Relaxed structures from a DFT study of Ni on Al's site at the antiphase boundary on (112) in NiAl (Pm-3m)

They can include metastable forms and reference structures, such as a clean host or a free molecule. Learned potentials proposed many of the starting structures, and made any amorphous part.

A guest at one site (Al83Ni85), relaxed in r2SCAN:
168
Lattice="8.1003 0 0 0 9.9208 0 -2.0251 -2.4997 24.6949" pbc="T T T"
Al 2.025 0.845 0.514
Al 6.075 0.844 0.515
Ni 2.025 3.326 0.515
Ni 6.075 3.325 0.517
Al 2.025 5.806 0.511
Al 6.075 5.805 0.513
Ni 2.025 8.287 0.517
Ni 6.075 8.286 0.518
Ni 0 1.675 1.687
Ni 4.05 1.675 1.687
Al 0 4.155 1.684
Al 4.05 4.156 1.684
Ni 0 6.633 1.682
Ni 4.05 6.635 1.685
Al 0 9.116 1.688
Al 4.05 9.116 1.69
Ni 2.024 0.028 2.865
Ni 6.077 0.027 2.864
Al 2.025 2.506 2.858
Al 6.076 2.506 2.858
Ni 2.025 4.987 2.855
Ni 6.075 4.987 2.856
Al 2.025 7.469 2.859
Al 6.076 7.468 2.859
Al 0 0.858 4.04
Al 4.05 0.858 4.036
Ni 0.001 3.336 4.025
Ni 4.05 3.338 4.023
Al 0 5.823 4.028
Al 4.05 5.82 4.033
Ni 0 8.301 4.032
Ni 4.05 8.293 4.035
Ni 2.024 1.697 5.204
Ni 6.077 1.697 5.205
Al 2.026 4.179 5.196
Al 6.075 4.179 5.196
Ni 2.026 6.661 5.204
Ni 6.076 6.661 5.205
Al 2.024 9.139 5.207
Al 6.076 9.139 5.207
Ni 4.05 0.048 6.39
Ni 0 0.051 6.409
Al 0 2.527 6.376
Al 4.05 2.521 6.376
Ni 0 5.024 6.368
Ni 4.05 5.012 6.382
Al 0 7.496 6.383
Al 4.05 7.488 6.394
Al 2.029 0.882 7.549
Al 6.071 0.881 7.549
Ni 2.026 3.363 7.521
Ni 6.075 3.363 7.522
Al 2.026 5.848 7.543
Al 6.074 5.847 7.543
Ni 2.008 8.338 7.545
Ni 6.092 8.337 7.546
Al 4.05 -0.809 8.74
Ni 0 1.702 8.712
Al 4.05 4.139 8.711
Al 0 4.17 8.699
Ni 0 6.677 8.726
Al 0 -0.751 8.829
Ni 4.051 1.676 8.753
Ni 4.05 6.633 8.758
Ni 2.019 5.036 9.832
Ni 6.081 5.035 9.831
Ni 2.028 0.116 9.858
Ni 6.072 0.115 9.858
Al 1.993 2.584 9.851
Al 6.108 2.583 9.852
Al 2.018 7.565 9.869
Al 6.082 7.563 9.869
Al 4.05 0.662 11.024
Al 4.05 5.604 10.996
Al -0.001 5.693 10.976
Ni 0.001 0.768 11.126
Ni 4.051 3.128 11.069
Ni 0.001 3.275 11.081
Ni -0.001 8.128 11.145
Ni 4.05 8.052 11.106
Ni 2.088 -0.755 12.267
Ni 6.012 -0.755 12.267
Al 1.932 1.715 12.318
Al 6.169 1.715 12.318
Ni 2.054 4.244 12.275
Ni 6.047 4.243 12.274
Al 2.036 6.712 12.388
Al 6.064 6.712 12.389
Al -0.001 -0.114 13.376
Ni 4.05 2.355 13.463
Al 0 4.844 13.503
Al 4.05 4.841 13.536
Ni 0.001 7.34 13.548
Al 4.05 -0.112 13.551
Ni 0 2.424 13.553
Ni 4.05 7.371 13.553
Ni 2.01 0.791 14.62
Ni 6.09 0.791 14.62
Al 2.04 3.272 14.639
Al 6.06 3.272 14.64
Ni 2.025 5.746 14.643
Ni 6.076 5.745 14.643
Al 2.02 8.247 14.659
Al 6.08 8.247 14.659
Ni 0 -0.861 15.795
Al 0 1.602 15.825
Al 4.05 1.601 15.812
Ni 0 4.073 15.837
Al 0 6.564 15.838
Al 4.05 6.559 15.842
Ni 4.05 -0.89 15.868
Ni 4.05 4.073 15.857
Al 2.019 -0.04 16.992
Al 6.08 -0.04 16.992
Ni 2.028 2.433 16.993
Ni 6.072 2.433 16.993
Al 2.023 4.917 17.001
Al 6.077 4.917 17.001
Ni 2.024 7.393 17.002
Ni 6.076 7.393 17.002
Al 0 -1.682 18.163
Al 4.05 -1.694 18.185
Ni 0 0.796 18.169
Ni 4.05 0.785 18.162
Al 0 3.272 18.175
Al 4.05 3.265 18.181
Ni 4.05 5.745 18.184
Ni 0 5.757 18.174
Ni 2.021 -0.85 19.348
Ni 6.079 -0.85 19.347
Al 2.026 1.627 19.343
Al 6.074 1.627 19.343
Al 2.024 6.589 19.348
Al 6.076 6.589 19.348
Ni 2.024 4.111 19.353
Ni 6.076 4.111 19.353
Al -0.001 -0.017 20.517
Al 4.05 -0.022 20.516
Ni 0 2.463 20.517
Ni 4.05 2.456 20.519
Al 0 4.943 20.52
Al 4.05 4.938 20.524
Ni 0 7.425 20.517
Ni 4.05 7.417 20.521
Al 2.025 -1.668 21.692
Al 6.075 -1.668 21.692
Ni 2.025 0.811 21.69
Ni 6.074 0.812 21.692
Al 2.025 3.291 21.692
Al 6.075 3.291 21.693
Ni 2.025 5.772 21.694
Ni 6.075 5.772 21.694
Ni 0 -0.838 22.861
Ni 4.05 -0.84 22.862
Al 0 1.642 22.863
Al 4.05 1.64 22.865
Ni 0 4.123 22.861
Ni 4.05 4.12 22.865
Al 0 6.604 22.865
Al 4.05 6.602 22.867
Al 2.025 -0.007 24.036
Al 6.075 -0.007 24.036
Ni 2.025 2.474 24.035
Ni 6.075 2.474 24.036
Al 2.025 4.955 24.037
Al 6.075 4.955 24.037
Ni 2.025 7.434 24.038
Ni 6.076 7.435 24.038

A guest at one site (Al83Ni85), relaxed in r2SCAN:
168
Lattice="8.1003 0 0 0 9.9208 0 -2.0251 -2.4997 24.6949" pbc="T T T"
Al 2.025 0.83 0.512
Al 6.075 0.831 0.511
Ni 2.025 3.31 0.515
Ni 6.075 3.312 0.514
Al 2.025 5.789 0.515
Al 6.075 5.791 0.513
Ni 2.025 8.268 0.515
Ni 6.075 8.271 0.514
Ni 0.001 1.651 1.681
Ni 4.05 1.652 1.681
Al 0 4.132 1.684
Al 4.05 4.133 1.684
Ni 0 6.61 1.683
Ni 4.05 6.611 1.683
Al 0.001 9.092 1.683
Al 4.049 9.093 1.682
Ni 2.025 -0.006 2.855
Ni 6.075 -0.006 2.851
Al 2.025 2.473 2.856
Al 6.076 2.477 2.85
Ni 2.025 4.952 2.859
Ni 6.075 4.96 2.856
Al 2.025 7.433 2.857
Al 6.076 7.435 2.853
Al 0.002 0.82 4.021
Al 4.049 0.82 4.021
Ni 0.002 3.296 4.02
Ni 4.049 3.297 4.019
Al 0.002 5.777 4.031
Al 4.048 5.778 4.031
Ni 0 8.259 4.022
Ni 4.051 8.259 4.021
Ni 2.025 1.641 5.209
Ni 6.075 1.646 5.186
Al 2.025 4.123 5.203
Al 6.076 4.128 5.189
Ni 2.025 6.608 5.205
Ni 6.076 6.609 5.193
Al 2.025 9.089 5.191
Al 6.075 9.09 5.189
Ni 0.004 -0.003 6.365
Ni 4.046 -0.002 6.365
Al -0.003 2.469 6.36
Al 4.054 2.469 6.36
Ni -0.002 4.944 6.383
Ni 4.052 4.945 6.382
Al 0.001 7.424 6.367
Al 4.049 7.424 6.366
Al 6.075 0.817 7.53
Ni 2.025 3.289 7.52
Ni 6.075 3.31 7.517
Al 2.025 5.769 7.539
Al 6.075 5.771 7.533
Ni 2.025 8.271 7.508
Ni 6.075 8.254 7.504
Al 2.025 0.843 7.577
Al -0.013 -0.88 8.699
Al 4.064 -0.879 8.699
Ni -0.019 1.615 8.691
Ni 4.069 1.616 8.692
Al 0.038 4.047 8.743
Al 4.013 4.047 8.742
Ni -0.013 6.563 8.723
Ni 4.064 6.563 8.723
Ni 2.025 -0.094 9.795
Ni 6.076 0.032 9.843
Al 6.075 2.531 9.839
Ni 2.025 4.915 9.831
Ni 6.075 4.973 9.823
Al 2.025 7.43 9.811
Al 6.075 7.496 9.847
Ni 2.025 2.414 9.912
Al 0.052 0.719 10.948
Al 3.998 0.719 10.948
Al 0.011 5.649 10.991
Al 4.04 5.649 10.991
Ni -0.014 3.185 11.109
Ni 4.065 3.185 11.11
Ni 0.021 8.126 11.092
Ni 4.029 8.126 11.093
Ni 6.075 -0.671 12.277
Ni 2.025 -0.566 12.266
Al 2.025 1.948 12.278
Ni 6.076 4.306 12.28
Ni 2.025 4.408 12.285
Al 6.075 1.808 12.375
Al 6.075 6.776 12.398
Al 2.026 6.857 12.391
Al -0.006 -0.047 13.514
Al 4.056 -0.046 13.514
Al -0.007 4.91 13.54
Al 4.057 4.911 13.54
Ni 0.001 2.456 13.555
Ni 4.049 2.456 13.556
Ni -0.008 7.425 13.566
Ni 4.059 7.426 13.567
Ni 6.075 0.848 14.646
Ni 2.025 0.89 14.585
Ni 2.025 5.839 14.636
Al 6.075 3.339 14.672
Al 2.025 3.363 14.66
Ni 6.075 5.808 14.659
Al 2.025 8.334 14.668
Al 6.075 8.305 14.677
Al 0.005 1.659 15.841
Al 4.045 1.659 15.842
Ni -0.002 -0.818 15.858
Ni 4.052 -0.818 15.858
Ni -0.002 4.137 15.869
Ni 4.051 4.137 15.868
Al 0.001 6.621 15.851
Al 4.05 6.621 15.851
Al 2.025 0.021 16.994
Al 6.075 0.007 17.012
Ni 2.025 2.492 17.005
Ni 6.075 2.478 17.014
Al 2.025 4.976 17.009
Al 6.075 4.965 17.017
Ni 6.075 7.437 17.02
Ni 2.025 7.454 17.005
Al 0 -1.648 18.188
Al 4.049 -1.648 18.187
Ni 0.001 0.83 18.179
Ni 4.048 0.83 18.179
Al 0 3.309 18.191
Al 4.049 3.309 18.191
Ni -0.001 5.79 18.188
Ni 4.049 5.791 18.188
Ni 2.025 -0.815 19.354
Ni 6.075 -0.82 19.361
Al 2.025 1.661 19.351
Al 6.075 1.657 19.356
Ni 2.025 4.147 19.361
Ni 6.075 4.14 19.364
Al 2.025 6.623 19.353
Al 6.075 6.618 19.359
Al 0 0.003 20.526
Al 4.049 0.003 20.525
Ni 0 2.482 20.527
Ni 4.05 2.482 20.525
Al 0 4.962 20.53
Al 4.05 4.963 20.529
Ni 0 7.442 20.525
Ni 4.05 7.443 20.525
Al 2.025 -1.654 21.695
Al 6.076 -1.656 21.698
Ni 2.025 0.827 21.697
Ni 6.075 0.824 21.7
Al 2.025 3.306 21.697
Al 6.075 3.304 21.699
Ni 2.025 5.787 21.698
Ni 6.075 5.785 21.701
Ni 0.001 -0.834 22.865
Ni 4.05 -0.834 22.863
Al 0 1.645 22.869
Al 4.05 1.646 22.868
Ni 0 4.125 22.868
Ni 4.05 4.126 22.867
Al 0 6.606 22.869
Al 4.05 6.607 22.868
Al 2.025 -0.011 24.037
Al 6.075 -0.012 24.038
Ni 2.025 2.468 24.037
Ni 6.075 2.467 24.038
Al 2.025 4.949 24.038
Al 6.075 4.948 24.039
Ni 2.025 7.429 24.036
Ni 6.075 7.429 24.038

A guest at one site (Al83Ni85), relaxed in r2SCAN:
168
Lattice="8.1003 0 0 0 9.9208 0 -2.0251 -2.4997 24.6949" pbc="T T T"
Al 2.025 0.848 0.516
Al 6.076 0.849 0.514
Ni 2.024 3.329 0.517
Ni 6.075 3.33 0.518
Al 2.025 5.81 0.515
Al 6.076 5.811 0.514
Ni 2.024 8.29 0.521
Ni 6.076 8.292 0.52
Ni 0 1.674 1.693
Ni 4.05 1.686 1.68
Al 0 4.158 1.689
Al 4.05 4.165 1.684
Ni 0.001 6.635 1.688
Ni 4.05 6.643 1.685
Al 0 9.116 1.698
Al 4.051 9.124 1.686
Ni 2.022 0.035 2.859
Ni 6.078 0.035 2.859
Al 2.024 2.512 2.859
Al 6.077 2.512 2.859
Ni 2.026 4.995 2.858
Ni 6.076 4.995 2.858
Al 2.021 7.474 2.861
Al 6.079 7.474 2.861
Al 4.05 0.87 4.022
Ni 0 3.34 4.029
Ni 4.05 3.352 4.016
Al 0 5.827 4.041
Al 4.05 5.835 4.031
Ni 4.05 8.307 4.021
Al 0 0.858 4.052
Ni 0 8.296 4.058
Ni 2.03 1.704 5.202
Ni 6.071 1.704 5.202
Al 2.024 4.188 5.194
Al 6.077 4.187 5.194
Ni 2.018 6.673 5.211
Ni 6.083 6.673 5.211
Al 2.026 9.149 5.193
Al 6.075 9.148 5.193
Ni 0 0.038 6.417
Ni 4.05 0.075 6.366
Al 0 2.523 6.374
Al 4.05 2.536 6.366
Ni 0 5.021 6.385
Ni 4.05 5.029 6.365
Al 4.05 7.502 6.374
Al 0 7.507 6.455
Al 1.999 0.873 7.542
Al 6.102 0.873 7.542
Ni 2.036 3.364 7.513
Ni 6.065 3.365 7.513
Al 2.031 5.853 7.539
Al 6.07 5.852 7.539
Ni 2.044 8.343 7.506
Ni 6.056 8.343 7.507
Al 4.049 -0.786 8.703
Ni 0 1.672 8.741
Ni 4.05 1.711 8.719
Al 0 4.118 8.706
Al 4.05 4.179 8.702
Ni 4.05 6.682 8.746
Ni 0 -0.867 8.78
Ni 0 6.559 8.78
Ni 6.016 0.149 9.808
Ni 2.083 0.152 9.81
Al 2.038 2.63 9.849
Al 6.063 2.629 9.849
Ni 2.048 5.085 9.824
Ni 6.052 5.084 9.822
Al 1.96 7.64 9.827
Al 6.141 7.639 9.827
Al -0.001 0.457 10.884
Al 4.051 0.736 11.005
Al 0 5.484 11.006
Al 4.051 5.692 10.991
Ni 0.001 2.973 11.124
Ni 4.051 3.221 11.1
Ni 4.05 8.144 11.073
Ni 0 7.925 11.188
Ni 2.005 -0.721 12.24
Ni 6.096 -0.722 12.238
Ni 1.975 4.236 12.26
Ni 6.126 4.235 12.259
Al 1.954 1.74 12.354
Al 6.146 1.739 12.355
Al 1.988 6.713 12.357
Al 6.113 6.713 12.357
Al 0 -0.092 13.516
Al 4.05 -0.146 13.5
Ni 4.05 2.343 13.477
Al 4.05 4.81 13.489
Ni 4.05 7.319 13.496
Ni 0 2.45 13.598
Al 0 4.875 13.571
Ni 0 7.385 13.597
Ni 2.03 0.787 14.626
Ni 6.07 0.787 14.626
Ni 2.043 5.749 14.632
Ni 6.057 5.749 14.633
Al 2.042 3.277 14.656
Al 6.058 3.277 14.657
Al 2.035 8.24 14.656
Al 6.065 8.24 14.656
Ni 0 -0.887 15.848
Ni 4.05 -0.88 15.845
Al 0 1.592 15.848
Al 4.05 1.603 15.818
Ni 4.05 4.085 15.844
Al 4.05 6.565 15.828
Ni 0 4.064 15.869
Al 0 6.556 15.855
Al 2.026 -0.042 17
Al 6.074 -0.043 17
Ni 2.032 2.432 17.004
Ni 6.067 2.431 17.005
Al 2.028 4.919 17.003
Al 6.072 4.919 17.004
Ni 2.032 7.393 17.007
Ni 6.068 7.393 17.008
Al 0 -1.695 18.182
Al 4.05 -1.685 18.181
Ni 0 0.78 18.177
Ni 4.049 0.797 18.171
Al 0 3.262 18.189
Al 4.05 3.275 18.18
Ni 0 5.74 18.178
Ni 4.05 5.758 18.181
Ni 2.024 -0.848 19.357
Ni 6.075 -0.849 19.358
Al 2.025 1.627 19.35
Al 6.075 1.626 19.351
Ni 2.026 4.113 19.358
Ni 6.074 4.111 19.359
Al 2.024 6.589 19.351
Al 6.076 6.588 19.352
Al -0.001 -0.022 20.525
Al 4.05 -0.016 20.522
Ni 0 2.457 20.526
Ni 4.05 2.464 20.519
Al 0 4.939 20.526
Al 4.05 4.944 20.525
Ni 0 7.418 20.526
Ni 4.05 7.424 20.521
Al 2.025 -1.667 21.695
Al 6.075 -1.668 21.698
Ni 2.024 0.814 21.695
Ni 6.075 0.812 21.698
Al 2.025 3.294 21.696
Al 6.075 3.292 21.698
Ni 2.024 5.775 21.697
Ni 6.076 5.773 21.698
Ni 0 -0.838 22.869
Ni 4.051 -0.836 22.864
Al 0 1.643 22.869
Al 4.05 1.645 22.867
Ni 0 4.124 22.868
Ni 4.051 4.125 22.864
Al 0 6.603 22.87
Al 4.051 6.605 22.869
Al 2.026 -0.002 24.036
Al 6.074 -0.006 24.042
Ni 2.025 2.478 24.036
Ni 6.076 2.472 24.039
Al 2.026 4.959 24.04
Al 6.075 4.956 24.041
Ni 2.025 7.439 24.037
Ni 6.076 7.435 24.043

A guest at one site (Al83Ni85), relaxed in r2SCAN:
168
Lattice="8.1003 0 0 0 9.9208 0 -2.0251 -2.4997 24.6949" pbc="T T T"
Ni 2.025 0.833 0.511
Al 6.075 0.836 0.509
Ni 2.025 3.341 0.508
Ni 6.075 3.309 0.501
Al 2.025 5.796 0.509
Al 6.075 5.796 0.509
Ni 2.025 8.251 0.515
Ni 6.075 8.284 0.524
Ni -0.012 1.661 1.68
Ni 4.064 1.662 1.68
Al -0.005 4.143 1.676
Al 4.056 4.144 1.676
Ni -0.002 6.631 1.677
Ni 4.053 6.631 1.677
Al 0.042 9.132 1.653
Al 4.009 9.133 1.652
Ni 6.075 -0.008 2.836
Al 2.026 2.443 2.791
Al 6.076 2.478 2.839
Ni 2.026 4.943 2.846
Ni 6.076 4.967 2.847
Al 2.025 7.433 2.848
Al 6.076 7.446 2.841
Ni 2.026 -0.01 2.864
Al -0.005 0.825 4.015
Al 4.055 0.826 4.015
Ni 0.009 3.296 4
Ni 4.043 3.297 4
Al 0.001 5.786 4.012
Al 4.05 5.787 4.012
Ni -0.001 8.267 3.998
Ni 4.052 8.267 3.997
Ni 2.026 1.661 5.171
Ni 6.076 1.659 5.186
Al 2.026 4.133 5.174
Al 6.076 4.136 5.173
Ni 2.026 6.613 5.187
Ni 6.076 6.62 5.183
Al 2.026 9.099 5.174
Al 6.076 9.099 5.178
Ni 0.001 0.008 6.355
Ni 4.051 0.008 6.354
Al 0.001 2.482 6.356
Al 4.05 2.482 6.356
Ni 0.001 4.967 6.352
Ni 4.05 4.967 6.351
Al 0 7.444 6.353
Al 4.051 7.444 6.353
Al 2.026 0.838 7.516
Al 6.075 0.836 7.52
Ni 2.026 3.319 7.502
Ni 6.076 3.322 7.503
Al 2.026 5.797 7.52
Al 6.075 5.797 7.518
Ni 2.026 8.282 7.502
Ni 6.076 8.277 7.506
Al 0 -0.851 8.698
Al 4.051 -0.85 8.698
Ni 0.001 1.641 8.726
Ni 4.05 1.641 8.727
Al 0.001 4.109 8.697
Al 4.05 4.11 8.697
Ni 0 6.602 8.726
Ni 4.051 6.603 8.726
Ni 2.025 0.037 9.808
Ni 6.076 0.036 9.811
Al 6.076 2.549 9.835
Al 2.026 2.55 9.836
Ni 2.025 5 9.81
Ni 6.076 4.996 9.809
Al 2.025 7.511 9.836
Al 6.075 7.51 9.837
Al 0.001 0.666 10.986
Al 4.049 0.665 10.986
Al 0 5.626 10.987
Al 4.051 5.626 10.987
Ni -0.001 3.134 11.104
Ni 4.052 3.134 11.104
Ni -0.001 8.096 11.103
Ni 4.051 8.096 11.104
Ni 2.025 -0.654 12.271
Ni 6.075 -0.654 12.272
Ni 2.026 4.307 12.27
Ni 6.075 4.308 12.271
Al 2.024 1.816 12.388
Al 6.075 1.816 12.388
Al 2.025 6.776 12.388
Al 6.076 6.777 12.389
Al 0 -0.069 13.539
Al 4.05 -0.069 13.538
Al 0 4.892 13.539
Al 4.05 4.891 13.539
Ni 0 2.444 13.566
Ni 4.049 2.444 13.565
Ni 0.001 7.406 13.566
Ni 4.05 7.404 13.565
Ni 2.025 0.839 14.648
Ni 6.075 0.839 14.648
Ni 2.025 5.8 14.649
Ni 6.075 5.8 14.649
Al 2.025 3.331 14.678
Al 6.075 3.331 14.678
Al 2.025 8.291 14.678
Al 6.075 8.291 14.678
Ni 0 -0.839 15.872
Ni 4.049 -0.839 15.871
Al 0 1.643 15.856
Al 4.05 1.643 15.854
Ni 0 4.119 15.871
Ni 4.05 4.12 15.871
Al 0 6.604 15.855
Al 4.05 6.604 15.856
Al 2.025 -0.003 17.018
Al 6.075 -0.003 17.018
Ni 2.025 2.471 17.023
Ni 6.074 2.47 17.024
Al 2.024 4.958 17.018
Al 6.075 4.958 17.019
Ni 2.024 7.432 17.023
Ni 6.075 7.431 17.023
Al -0.001 -1.66 18.202
Al 4.05 -1.658 18.198
Ni -0.001 0.82 18.195
Ni 4.049 0.824 18.191
Al -0.001 3.302 18.198
Al 4.05 3.302 18.2
Ni -0.001 5.782 18.194
Ni 4.05 5.779 18.193
Ni 2.024 -0.822 19.367
Ni 6.075 -0.822 19.368
Al 2.024 1.653 19.367
Al 6.075 1.652 19.367
Ni 2.024 4.14 19.37
Ni 6.075 4.14 19.371
Al 2.023 6.615 19.365
Al 6.076 6.615 19.365
Al 0 0 20.54
Al 4.05 0 20.535
Ni 0 2.485 20.529
Ni 4.05 2.479 20.533
Al -0.001 4.965 20.54
Al 4.049 4.963 20.539
Ni 0 7.438 20.546
Ni 4.05 7.439 20.53
Al 2.029 -1.653 21.701
Al 6.07 -1.654 21.701
Ni 2.026 0.822 21.713
Ni 6.073 0.822 21.714
Al 2.024 3.306 21.704
Al 6.076 3.306 21.705
Ni 2.017 5.793 21.711
Ni 6.082 5.793 21.711
Ni 0 -0.823 22.853
Ni 4.05 -0.822 22.877
Al 4.05 1.644 22.874
Al 0 1.657 22.867
Ni 0 4.147 22.868
Ni 4.05 4.124 22.867
Al 0 6.646 22.924
Al 4.05 6.612 22.876
Ni 2.027 2.459 24.036
Ni 6.073 2.459 24.036
Al 2.031 4.948 24.038
Al 6.069 4.947 24.039
Ni 2.039 7.43 24.031
Ni 6.061 7.429 24.031
Al 1.984 -0.041 24.061
Al 6.117 -0.041 24.061

A guest at one site (Al83Ni85), relaxed in r2SCAN:
168
Lattice="8.1003 0 0 0 9.9208 0 -2.0251 -2.4997 24.6949" pbc="T T T"
Al 2.066 0.868 0.484
Al 6.035 0.868 0.484
Ni 2.012 3.318 0.516
Ni 6.089 3.319 0.516
Al 2.019 5.8 0.507
Al 6.081 5.8 0.506
Ni 2.023 8.289 0.512
Ni 6.077 8.289 0.512
Al 4.051 4.1 1.622
Ni 0 1.647 1.666
Ni 4.051 1.646 1.691
Al 0.001 4.134 1.67
Ni 0 6.621 1.676
Ni 4.051 6.599 1.674
Al 0 9.103 1.672
Al 4.05 9.089 1.68
Ni 2.024 0.006 2.835
Ni 6.077 0.006 2.835
Al 2.021 2.48 2.845
Al 6.081 2.48 2.845
Ni 2.034 4.955 2.837
Ni 6.068 4.956 2.837
Al 2.027 7.441 2.842
Al 6.075 7.441 2.842
Al 0 0.828 4.013
Al 4.05 0.828 4.008
Ni 0.001 3.305 4.01
Ni 4.051 3.307 3.994
Al 0.001 5.785 4.009
Al 4.051 5.783 4.009
Ni 0.001 8.265 4.006
Ni 4.051 8.259 4.011
Ni 2.026 1.659 5.186
Ni 6.076 1.659 5.185
Al 2.027 4.139 5.177
Al 6.075 4.139 5.177
Ni 2.026 6.619 5.184
Ni 6.076 6.618 5.183
Al 2.026 9.101 5.175
Al 6.076 9.101 5.175
Ni 0.001 0.008 6.355
Ni 4.051 0.012 6.35
Al 0 2.484 6.358
Al 4.051 2.486 6.354
Ni 0 4.973 6.353
Ni 4.051 4.971 6.352
Al 0 7.444 6.356
Al 4.051 7.444 6.358
Al 2.025 0.838 7.521
Al 6.076 0.839 7.521
Ni 2.026 3.321 7.505
Ni 6.075 3.322 7.505
Al 2.026 5.798 7.521
Al 6.075 5.799 7.522
Ni 2.026 8.282 7.505
Ni 6.076 8.283 7.504
Al 0 -0.848 8.699
Al 4.051 -0.848 8.698
Ni 0.001 1.643 8.728
Ni 4.05 1.643 8.727
Al 0 4.112 8.698
Al 4.051 4.112 8.698
Ni 0 6.604 8.728
Ni 4.051 6.605 8.728
Ni 2.025 0.038 9.81
Ni 6.076 0.041 9.811
Al 2.025 2.551 9.837
Al 6.076 2.553 9.838
Ni 2.025 4.997 9.811
Ni 6.075 5 9.813
Al 2.025 7.511 9.837
Al 6.076 7.514 9.838
Al 0.001 0.667 10.989
Al 4.05 0.665 10.987
Al 0.001 5.627 10.988
Al 4.049 5.626 10.988
Ni 0.001 3.136 11.106
Ni 4.049 3.134 11.105
Ni 0.002 8.096 11.104
Ni 4.049 8.095 11.104
Ni 2.026 -0.653 12.272
Ni 6.074 -0.655 12.271
Ni 2.026 4.307 12.273
Ni 6.074 4.306 12.272
Al 2.026 1.816 12.389
Al 6.075 1.815 12.388
Al 2.026 6.776 12.389
Al 6.074 6.775 12.388
Al -0.001 -0.072 13.539
Al 4.05 -0.07 13.54
Al 0 4.888 13.539
Al 4.05 4.891 13.54
Ni 0 2.44 13.566
Ni 4.05 2.443 13.566
Ni 0 7.402 13.564
Ni 4.051 7.405 13.566
Ni 6.075 0.838 14.648
Ni 2.025 5.797 14.649
Ni 6.075 5.798 14.649
Ni 2.025 0.838 14.65
Al 2.024 3.329 14.679
Al 6.075 3.33 14.678
Al 2.024 8.29 14.679
Al 6.075 8.29 14.679
Ni 0 -0.841 15.872
Ni 4.049 -0.84 15.872
Al 0 1.642 15.856
Al 4.05 1.643 15.856
Ni -0.001 4.119 15.873
Ni 4.05 4.12 15.872
Al 0 6.603 15.855
Al 4.049 6.604 15.856
Al 2.025 -0.005 17.023
Al 6.075 -0.003 17.019
Ni 2.024 2.469 17.026
Ni 6.075 2.473 17.022
Al 2.024 4.957 17.019
Al 6.075 4.958 17.021
Ni 2.024 7.431 17.025
Ni 6.075 7.429 17.024
Al 0.001 -1.658 18.2
Al 4.048 -1.658 18.2
Ni 0 0.822 18.191
Ni 4.049 0.822 18.191
Al 0 3.301 18.202
Al 4.05 3.301 18.202
Ni 0 5.784 18.194
Ni 4.049 5.783 18.193
Ni 2.024 -0.826 19.383
Ni 6.074 -0.824 19.367
Al 2.025 1.653 19.368
Al 6.075 1.653 19.364
Ni 2.025 4.143 19.366
Ni 6.075 4.137 19.37
Al 2.025 6.618 19.368
Al 6.075 6.617 19.368
Al -0.005 0.001 20.532
Al 4.054 0.002 20.532
Ni -0.002 2.475 20.542
Ni 4.052 2.476 20.542
Al 0.001 4.961 20.535
Al 4.049 4.961 20.535
Ni 0.007 7.446 20.54
Ni 4.042 7.447 20.539
Al 6.075 -1.653 21.707
Ni 2.024 0.835 21.685
Ni 6.075 0.835 21.711
Al 2.025 3.313 21.697
Al 6.075 3.299 21.705
Ni 2.025 5.803 21.702
Ni 6.075 5.78 21.701
Al 2.025 -1.618 21.755
Ni -0.013 -0.838 22.861
Ni 4.063 -0.837 22.861
Al 0.041 1.613 22.893
Al 4.009 1.613 22.893
Ni -0.002 4.113 22.865
Ni 4.052 4.113 22.865
Al -0.006 6.602 22.871
Al 4.056 6.602 22.87
Ni 2.025 -0.009 24.036
Al 6.075 -0.009 24.036
Ni 2.025 2.497 24.032
Ni 6.075 2.464 24.025
Al 2.025 4.951 24.036
Al 6.075 4.951 24.036
Ni 2.026 7.406 24.04
Ni 6.076 7.438 24.047
